Relaxed structures from a DFT study of these cases:
- solid Zr(C14H25N2)2(NEt2)2 (C14H25N2 has SMILES CC(=NC1CCCCC1)[N-]C1CCCCC1); molecular crystal, 4 formula units per primitive cell
- gaseous Zr(C14H25N2)2(NEt2)2 (C14H25N2 has SMILES CC(=NC1CCCCC1)[N-]C1CCCCC1); 4 formula units per primitive cell

They can include metastable forms, forms that only their symmetry keeps from distorting, and reference structures, such as a clean host or a free molecule. Many lattices were held, and may come from another functional.

The crystal (ZrC36H70N6), relaxed in rev-vdW-DF2 with the lattice free:
{"group": "P2_1/c", "cell": {"a": 10.2, "b": 34.721, "c": 10.79, "beta": 103.15}, "sites": [["C", "4e", 0.0074, 0.6277, 0.0479], ["C", "4e", 0.014, 0.0585, 0.8466], ["C", "4e", 0.0175, 0.5858, 0.5525], ["C", "4e", 0.0346, 0.6926, 0.4754], ["C", "4e", 0.0359, 0.5959, 0.2545], ["C", "4e", 0.0391, 0.6525, 0.8345], ["C", "4e", 0.0732, 0.1821, 0.6701], ["C", "4e", 0.0937, 0.565, 0.4644], ["C", "4e", 0.0967, 0.0746, 0.2796], ["C", "4e", 0.1056, 0.1576, 0.459], ["C", "4e", 0.1079, 0.6416, 0.9711], ["C", "4e", 0.1162, 0.5415, 0.7341], ["C", "4e", 0.1718, 0.7152, 0.2692], ["C", "4e", 0.1752, 0.1672, 0.5968], ["C", "4e", 0.1782, 0.0132, 0.5884], ["C", "4e", 0.1851, 0.6875, 0.4813], ["C", "4e", 0.1948, 0.5206, 0.6491], ["C", "4e", 0.1952, 0.5274, 0.1457], ["C", "4e", 0.2228, 0.547, 0.5443], ["C", "4e", 0.2347, 0.7456, 0.8121], ["C", "4e", 0.2917, 0.0401, 0.654], ["C", "4e", 0.3131, 0.2241, 0.2022], ["C", "4e", 0.3323, 0.5445, 0.1395], ["C", "4e", 0.3487, 0.085, 0.0299], ["C", "4e", 0.3811, 0.2455, 0.7984], ["C", "4e", 0.4122, 0.1922, 0.1874], ["C", "4e", 0.4267, 0.609, 0.1471], ["C", "4e", 0.429, 0.0232, 0.649], ["C", "4e", 0.4424, 0.2359, 0.427], ["C", "4e", 0.4457, 0.5173, 0.2065], ["C", "4e", 0.459, 0.7038, 0.0864], ["C", "4e", 0.4648, 0.6374, 0.7205], ["C", "4e", 0.4758, 0.1734, 0.3157], ["C", "4e", 0.4857, 0.0823, 0.995], ["C", "4e", 0.4934, 0.6468, 0.5902], ["C", "4e", 0.4993, 0.1001, 0.4558], ["H", "4e", 0.0028, 0.2207, 0.0648], ["H", "4e", 0.0054, 0.1264, 0.7173], ["H", "4e", 0.0149, 0.6908, 0.5715], ["H", "4e", 0.0243, 0.1699, 0.0839], ["H", "4e", 0.0293, 0.5409, 0.418], ["H", "4e", 0.0295, 0.2095, 0.6271], ["H", "4e", 0.0398, 0.1009, 0.4993], ["H", "4e", 0.0605, 0.184, 0.4096], ["H", "4e", 0.0605, 0.7179, 0.2511], ["H", "4e", 0.072, 0.0734, 0.7863], ["H", "4e", 0.075, 0.099, 0.0044], ["H", "4e", 0.0791, 0.0347, 0.8938], ["H", "4e", 0.0792, 0.0252, 0.5936], ["H", "4e", 0.0793, 0.0432, 0.277], ["H", "4e", 0.0817, 0.6097, 0.5996], ["H", "4e", 0.0942, 0.5218, 0.807], ["H", "4e", 0.1146, 0.5465, 0.0946], ["H", "4e", 0.1147, 0.6633, 0.7843], ["H", "4e", 0.1234, 0.1885, 0.7699], ["H", "4e", 0.1355, 0.0045, 0.1047], ["H", "4e", 0.1544, 0.0822, 0.3751], ["H", "4e", 0.1589, 0.0809, 0.2108], ["H", "4e", 0.1626, 0.6668, 0.0204], ["H", "4e", 0.1783, 0.0114, 0.4859], ["H", "4e", 0.1788, 0.5651, 0.7863], ["H", "4e", 0.179, 0.1471, 0.4057], ["H", "4e", 0.1842, 0.619, 0.9723], ["H", "4e", 0.1871, 0.5265, 0.2463], ["H", "4e", 0.1935, 0.7076, 0.1766], ["H", "4e", 0.1948, 0.7234, 0.7403], ["H", "4e", 0.2123, 0.7363, 0.9028], ["H", "4e", 0.2196, 0.6609, 0.5365], ["H", "4e", 0.2248, 0.141, 0.6447], ["H", "4e", 0.2277, 0.2113, 0.2356], ["H", "4e", 0.2423, 0.7114, 0.5378], ["H", "4e", 0.2559, 0.1886, 0.5991], ["H", "4e", 0.2696, 0.2374, 0.1089], ["H", "4e", 0.2746, 0.5308, 0.4813], ["H", "4e", 0.2789, 0.069, 0.6098], ["H", "4e", 0.2809, 0.1053, 0.9673], ["H", "4e", 0.2866, 0.0441, 0.7546], ["H", "4e", 0.2901, 0.509, 0.7062], ["H", "4e", 0.2908, 0.5706, 0.5868], ["H", "4e", 0.2989, 0.0566, 0.0209], ["H", "4e", 0.3089, 0.2229, 0.8101], ["H", "4e", 0.3345, 0.5448, 0.0368], ["H", "4e", 0.3449, 0.7465, 0.825], ["H", "4e", 0.3555, 0.6348, 0.714], ["H", "4e", 0.3603, 0.2237, 0.4669], ["H", "4e", 0.3618, 0.0951, 0.1289], ["H", "4e", 0.362, 0.1699, 0.1204], ["H", "4e", 0.3721, 0.7163, 0.1177], ["H", "4e", 0.3915, 0.1601, 0.3501], ["H", "4e", 0.396, 0.1502, 0.8981], ["H", "4e", 0.4085, 0.0826, 0.4184], ["H", "4e", 0.4178, 0.6897, 0.9939], ["H", "4e", 0.4362, 0.5833, 0.9676], ["H", "4e", 0.4373, 0.0217, 0.5485], ["H", "4e", 0.4441, 0.5157, 0.3087], ["H", "4e", 0.4504, 0.6753, 0.5586], ["H", "4e", 0.453, 0.5609, 0.4419], ["H", "4e", 0.4558, 0.0296, 0.2983], ["H", "4e", 0.4618, 0.231, 0.7622], ["H", "4e", 0.4687, 0.1263, 0.4983], ["H", "4e", 0.4718, 0.0706, 0.897], ["H", "4e", 0.4872, 0.1102, 0.7407], ["H", "4e", 0.4887, 0.5421, 0.8011], ["H", "4e", 0.4934, 0.2423, 0.9952], ["H", "4e", 0.4942, 0.2041, 0.1472], ["H", "4e", 0.4958, 0.1604, 0.7104], ["N", "4e", 0.0795, 0.6199, 0.1777], ["N", "4e", 0.1243, 0.5907, 0.3681], ["N", "4e", 0.2194, 0.6838, 0.3571], ["N", "4e", 0.3518, 0.5833, 0.192], ["N", "4e", 0.428, 0.6439, 0.2003], ["N", "4e", 0.44, 0.6187, 0.4907], ["Zr", "4e", 0.2874, 0.6289, 0.3283]]}

A free molecule (36 C, 70 H, 6 N and 1 Zr atoms), relaxed in rev-vdW-DF2:
113
pbc="F F F"
H -2.405 3.771 -2.269
H -2.545 2.012 -1.981
H -1.92 2.62 -3.536
H 1.759 3.197 -3.618
H 2.267 1.927 -4.754
H 2.767 1.848 -3.042
H 3.772 -2.78 -1.149
H 4.635 -1.228 -1.242
H 3.487 -1.532 0.094
H 0.601 -3.091 -3.657
H 0.948 -4.662 -2.884
H 2.269 -3.52 -3.21
H -4.264 0.562 1.194
H -4.414 -0.917 0.209
H -4.469 0.682 -0.563
H 2.233 -0.806 3.771
H 2.048 0.965 3.728
H 3.452 0.204 2.956
H 0.08 3.604 -2.291
H -0.581 2.976 -0.779
H -0.102 1.537 -4.141
H 0.904 0.223 -3.537
H 2.573 0.009 -1.697
H 2.735 -1.274 -2.894
H -0.034 -3.186 -1.172
H 1.656 -3.51 -0.786
H -1.076 4.658 3.066
H -2.218 4.675 4.423
H -2.07 -4.146 -3.78
H -3.622 -4.154 -4.637
H 5.215 4.937 0.023
H 4.456 3.896 -1.196
H -0.708 -5.159 2.019
H -0.96 -5.549 3.731
H -3.409 4.864 2.209
H -3.879 3.393 3.077
H -2.111 2.196 4.589
H -0.48 2.873 4.701
H -3.922 -4.719 -2.204
H -4.764 -3.219 -2.624
H -3.765 -1.677 -4.474
H -2.244 -2.139 -5.252
H 2.727 5.326 -0.118
H 3.21 4.745 1.484
H 5.218 3.062 1.664
H 6.048 2.564 0.181
H -1.59 -3.19 4.209
H -2.617 -3.834 2.919
H 1.481 -5.203 3.214
H 0.89 -4.011 4.383
H -3.42 2.888 0.661
H -1.789 3.559 0.82
H -0.049 2.338 2.3
H -0.55 0.878 3.17
H -3.501 -2.939 -0.475
H -2.001 -3.418 -1.279
H -0.996 -1.799 -3.121
H -1.901 -0.335 -3.514
H 2.003 3.023 -0.774
H 1.172 3.534 0.706
H 3.977 1.402 -0.616
H 4.475 0.769 0.96
H -1.215 -2.707 1.186
H -1.792 -1.519 2.362
H 1.233 -3.542 1.354
H 2.287 -2.895 2.621
H -2.855 1.153 2.386
H -3.694 -0.967 -1.974
H 2.81 2.285 2.072
H 0.357 -1.612 3.564
N 0.172 1.487 -2.037
N 1.198 -1.543 -1.434
N -1.627 0.84 0.695
N -1.911 -0.742 -0.863
N 1.75 0.911 0.864
N 0.694 -0.928 1.587
C -1.927 2.794 -2.449
C 1.939 2.115 -3.718
C 3.674 -1.696 -0.979
C 1.216 -3.593 -2.895
C -3.99 0.097 0.24
C 2.375 0.085 3.149
C -0.511 2.769 -1.859
C 0.684 1.295 -3.395
C 2.539 -1.094 -1.814
C 0.996 -2.98 -1.506
C -1.884 4.081 3.556
C -3.04 -3.62 -3.867
C 4.521 4.09 -0.108
C -0.643 -4.746 3.044
C -3.033 3.889 2.562
C -1.331 2.729 4.013
C -3.761 -3.674 -2.517
C -2.791 -2.17 -4.294
C 3.129 4.45 0.419
C 5.062 2.84 0.59
C -1.581 -3.541 3.16
C 0.806 -4.338 3.328
C -2.59 3.032 1.373
C -0.899 1.864 2.824
C -2.972 -2.917 -1.444
C -2.017 -1.393 -3.225
C 2.161 3.271 0.291
C 4.086 1.668 0.452
C -1.135 -2.398 2.245
C 1.247 -3.199 2.405
C -2.043 1.665 1.824
C -2.704 -1.458 -1.855
C 2.69 2.019 1
C 0.316 -1.978 2.514
C -2.492 0.066 0.036
C 1.6 -0.004 1.854
Zr 0.208 0.037 -0.526

A free molecule (36 C, 70 H, 6 N and 1 Zr atoms), relaxed in rev-vdW-DF2:
113
pbc="F F F"
H 2.076 -3.378 0.252
H 2.293 -3.953 1.925
H 3.716 -3.511 0.954
H 2.384 -1.207 4.499
H 0.892 -1.581 5.389
H 1.012 -0.075 4.441
H -1.834 2.565 1.796
H -3.284 1.971 2.649
H -1.901 2.586 3.583
H -3.518 -2.065 2.582
H -5.007 -1.35 1.903
H -4.105 -0.491 3.17
H 0.954 -2.267 -3.715
H 0.037 -3.581 -2.947
H 1.78 -3.393 -2.623
H 1.607 3.771 -1.148
H 0.357 4.436 -0.083
H -0.07 3.917 -1.733
H 3.236 -1.65 2.531
H 2.971 -1.139 0.861
H 0.936 -2.956 3.333
H -0.386 -1.792 3.247
H -0.468 0.727 2.861
H -1.91 0.079 3.634
H -3.2 -1.028 0.264
H -3.69 0.534 0.921
H 3.361 2.738 -3.127
H 4.553 2.204 -4.326
H -4.258 -4.162 0.47
H -4.173 -5.897 0.117
H 4.117 3.896 4.478
H 2.923 2.599 4.675
H -4.827 1.176 -2.431
H -4.933 1.987 -4.004
H 5.211 1.509 -1.994
H 4.952 0.109 -3.045
H 3.128 0.245 -4.912
H 2.197 1.741 -5.096
H -4.234 -4.539 -2.001
H -2.72 -5.448 -1.862
H -1.714 -5.889 0.502
H -2.547 -5.249 1.926
H 4.816 1.793 3.274
H 4.598 3.148 2.156
H 2.739 4.928 2.676
H 1.763 4.739 4.141
H -2.572 1.38 -4.512
H -3.491 -0.08 -4.115
H -4.528 3.631 -2.137
H -3.2 3.633 -3.308
H 3.871 -0.266 -0.836
H 2.935 1.231 -0.999
H 1.142 1.39 -2.848
H 0.846 0.001 -3.901
H -2.256 -3.09 -2.578
H -3.108 -2.474 -1.158
H -2.043 -2.911 1.231
H -0.544 -3.84 1.306
H 2.557 0.895 2.684
H 3.548 1.088 1.231
H 0.766 2.628 3.228
H 0.475 3.984 2.129
H -2.597 -0.046 -1.779
H -1.267 -0.074 -2.942
H -3.208 2.141 -0.608
H -2.305 3.621 -0.968
H 2.754 -1.21 -2.815
H -0.582 -4.201 -1.109
H 2.456 3.257 0.755
H -1.014 2.387 -2.732
N 1.202 -1.368 1.95
N -1.785 -0.188 1.517
N 1.287 -0.858 -1.34
N -0.461 -2.122 -0.755
N 0.981 1.739 0.676
N -0.626 1.461 -0.861
C 2.669 -3.244 1.171
C 1.286 -1.142 4.458
C -2.184 2.015 2.684
C -3.995 -1.121 2.274
C 0.835 -2.848 -2.789
C 0.547 3.678 -0.859
C 2.571 -1.791 1.653
C 0.714 -1.872 3.235
C -1.566 0.614 2.723
C -3.178 -0.418 1.181
C 3.793 1.842 -3.614
C -3.609 -4.952 0.047
C 3.375 3.286 3.935
C -4.241 1.74 -3.182
C 4.436 0.952 -2.547
C 2.682 1.088 -4.349
C -3.302 -4.618 -1.416
C -2.318 -5.036 0.868
C 4.056 2.464 2.837
C 2.278 4.176 3.344
C -3.096 0.858 -3.689
C -3.7 3.019 -2.534
C 3.392 0.403 -1.571
C 1.639 0.551 -3.365
C -2.498 -3.319 -1.525
C -1.499 -3.747 0.761
C 3.04 1.646 2.034
C 1.268 3.343 2.55
C -2.099 0.545 -2.57
C -2.701 2.695 -1.419
C 2.273 -0.356 -2.291
C -1.202 -3.376 -0.698
C 1.947 2.533 1.428
C -1.539 1.821 -1.928
C 0.543 -1.931 -1.621
C 0.271 2.284 -0.344
Zr 0.048 -0.316 0.556
